Relaxed surfaces of Co3H (P63/mmc)

Miller indices refer to the conventional cell with roughly a = 2.5 Å, c = 12.4 Å. A slab's termination, or an adsorbate's site, needn't be the most stable one. Unless it was free, the lattice is the bulk crystal's, which may come from another functional.

A (0001) slab (12 Co and 4 H atoms, net moment 20.7 μB), relaxed in r2SCAN:
16
Lattice="2.5315 0 0 0 4.3847 0 0 0 26.2082" pbc="T T F"
H 0 4.353 7.23
Co 1.266 3.61 8.08
Co 0 1.466 8.153
Co 0 2.928 10.039
Co 1.266 0.734 10.069
Co 0 1.467 12.031
Co 1.266 3.651 12.026
H 1.266 2.195 13.112
H 0 4.382 13.096
Co 1.266 0.726 14.177
Co 0 2.926 14.182
Co 0 1.459 16.139
Co 1.266 3.649 16.169
Co 1.266 0.727 18.055
Co 0 2.967 18.128
H 1.266 2.224 18.978
